Relaxed crystal structures

In3O4 (Fd-3m), relaxed in r2SCAN+rVV10:
{"group": "Fd-3m", "origin": 2, "cell": {"a": 9.235}, "sites": [["In", "8a", 0.125, 0.125, 0.125], ["In", "16d", 0.5, 0.5, 0.5], ["O", "32e", 0.2616, 0.2616, 0.2616]]}

In5GaO8 (F-43m), relaxed in r2SCAN+rVV10:
{"group": "F-43m", "cell": {"a": 9.096}, "sites": [["Ga", "4a", 0, 0, 0], ["In", "4c", 0.25, 0.25, 0.25], ["In", "16e", 0.6268, 0.6268, 0.6268], ["O", "16e", 0.3858, 0.3858, 0.3858], ["O", "16e", 0.876, 0.876, 0.876]]}

ScIn5O8 (R-3m), relaxed in r2SCAN+rVV10:
{"group": "R-3m", "cell": {"a": 6.719, "c": 14.699}, "sites": [["Sc", "3a", 0, 0, 0], ["In", "9d", 0.5, 0, 0.5], ["In", "6c", 0, 0, 0.3978], ["O", "6c", 0, 0, 0.2497], ["O", "18h", 0.1436, 0.8564, 0.0857]]}

In3O4 (R-3m), relaxed in r2SCAN+rVV10:
{"group": "R-3m", "cell": {"a": 6.722, "c": 14.995}, "sites": [["In", "3a", 0, 0, 0], ["In", "9d", 0.5, 0, 0.5], ["In", "6c", 0, 0, 0.395], ["O", "6c", 0, 0, 0.2492], ["O", "18h", 0.146, 0.854, 0.0885]]}

ZnIn5O8 (F-43m), relaxed in r2SCAN+rVV10:
{"group": "F-43m", "cell": {"a": 9.072}, "sites": [["Zn", "4a", 0, 0, 0], ["In", "4c", 0.25, 0.25, 0.25], ["In", "16e", 0.6263, 0.6263, 0.6263], ["O", "16e", 0.3852, 0.3852, 0.3852], ["O", "16e", 0.8687, 0.8687, 0.8687]]}

In5SnO8 (F-43m), relaxed in r2SCAN+rVV10:
{"group": "F-43m", "cell": {"a": 9.309}, "sites": [["In", "4a", 0, 0, 0], ["In", "16e", 0.6249, 0.6249, 0.6249], ["Sn", "4c", 0.25, 0.25, 0.25], ["O", "16e", 0.3912, 0.3912, 0.3912], ["O", "16e", 0.863, 0.863, 0.863]]}

Zn3In20SnO32 (P-43m), relaxed in r2SCAN+rVV10:
{"group": "P-43m", "cell": {"a": 9.13}, "sites": [["Sn", "1a", 0, 0, 0], ["Zn", "3c", 0, 0.5, 0.5], ["In", "4e", 0.2504, 0.2504, 0.2504], ["In", "4e", 0.6254, 0.6254, 0.6254], ["In", "12i", 0.1294, 0.1294, 0.6196], ["O", "4e", 0.3855, 0.3855, 0.3855], ["O", "12i", 0.8868, 0.8868, 0.3825], ["O", "4e", 0.8535, 0.8535, 0.8535], ["O", "12i", 0.3716, 0.3716, 0.867]]}

ZnIn22SnO32 (P-42m), relaxed in r2SCAN+rVV10:
{"group": "P-42m", "cell": {"a": 9.213, "c": 9.212}, "sites": [["Sn", "1a", 0, 0, 0], ["Zn", "1d", 0.5, 0.5, 0], ["In", "2f", 0.5, 0, 0.5], ["In", "4n", 0.2505, 0.2505, 0.2506], ["In", "4n", 0.6228, 0.6228, 0.6288], ["In", "4n", 0.1268, 0.1268, 0.623], ["In", "8o", 0.6206, 0.1305, 0.1244], ["O", "4n", 0.3858, 0.3858, 0.3882], ["O", "4n", 0.8871, 0.8871, 0.3851], ["O", "8o", 0.384, 0.8882, 0.8857], ["O", "4n", 0.853, 0.853, 0.8552], ["O", "4n", 0.3717, 0.3717, 0.8688], ["O", "8o", 0.8623, 0.3673, 0.3657]]}

ZnIn22SnO32 (P-42m), relaxed in PBEsol:
{"group": "P-42m", "cell": {"a": 9.236, "c": 9.238}, "sites": [["Sn", "1a", 0, 0, 0], ["Zn", "1d", 0.5, 0.5, 0], ["In", "2f", 0.5, 0, 0.5], ["In", "4n", 0.2505, 0.2505, 0.2506], ["In", "4n", 0.6228, 0.6228, 0.629], ["In", "4n", 0.1268, 0.1268, 0.623], ["In", "8o", 0.6207, 0.1305, 0.1244], ["O", "4n", 0.3857, 0.3857, 0.3881], ["O", "4n", 0.8869, 0.8869, 0.3851], ["O", "8o", 0.3839, 0.888, 0.8855], ["O", "4n", 0.8535, 0.8535, 0.8555], ["O", "4n", 0.3717, 0.3717, 0.8691], ["O", "8o", 0.8624, 0.3671, 0.3655]]}

ZnIn22SnO32 (R3m), relaxed in r2SCAN+rVV10:
{"group": "R3m", "cell": {"a": 13.326, "c": 15.153}, "sites": [["Zn", "3a", 0, 0, 0.0015], ["Sn", "3a", 0, 0, 0.6247], ["In", "9b", 0.1649, 0.8351, 0.3532], ["In", "3a", 0, 0, 0.2456], ["In", "9b", 0.8342, 0.1658, 0.8966], ["In", "9b", 0.5812, 0.4188, 0.7934], ["In", "9b", 0.83, 0.17, 0.2917], ["In", "9b", 0.7505, 0.2495, 0.1235], ["In", "18c", 0.3325, 0.422, 0.7906], ["O", "3a", 0, 0, 0.3896], ["O", "9b", 0.0716, 0.9284, 0.5427], ["O", "9b", 0.1664, 0.8336, 0.7081], ["O", "9b", 0.9077, 0.0923, 0.2052], ["O", "18c", 0.3538, 0.9271, 0.5349], ["O", "3a", 0, 0, 0.8671], ["O", "9b", 0.7518, 0.2482, 0.3779], ["O", "9b", 0.8325, 0.1675, 0.5403], ["O", "9b", 0.9288, 0.0712, 0.7074], ["O", "18c", 0.9744, 0.2404, 0.3804]]}

ZnIn22SnO32 (R3m), relaxed in r2SCAN+rVV10:
{"group": "R3m", "cell": {"a": 13.043, "c": 15.927}, "sites": [["Zn", "3a", 0, 0, -0.0004], ["Sn", "3a", 0, 0, 0.2484], ["In", "9b", 0.167, 0.833, 0.3331], ["In", "3a", 0, 0, 0.6255], ["In", "9b", 0.833, 0.167, 0.9157], ["In", "9b", 0.5824, 0.4176, 0.7919], ["In", "9b", 0.8297, 0.1703, 0.2914], ["In", "9b", 0.7487, 0.2513, 0.127], ["In", "18c", 0.3326, 0.4175, 0.7888], ["O", "3a", 0, 0, 0.3938], ["O", "9b", 0.0763, 0.9237, 0.5388], ["O", "9b", 0.1649, 0.8351, 0.7168], ["O", "9b", 0.9021, 0.0979, 0.2022], ["O", "18c", 0.3446, 0.9215, 0.5369], ["O", "3a", 0, 0, 0.8702], ["O", "9b", 0.7526, 0.2474, 0.3767], ["O", "9b", 0.8319, 0.1681, 0.5285], ["O", "9b", 0.9252, 0.0748, 0.7133], ["O", "18c", 0.9826, 0.2421, 0.3775]]}
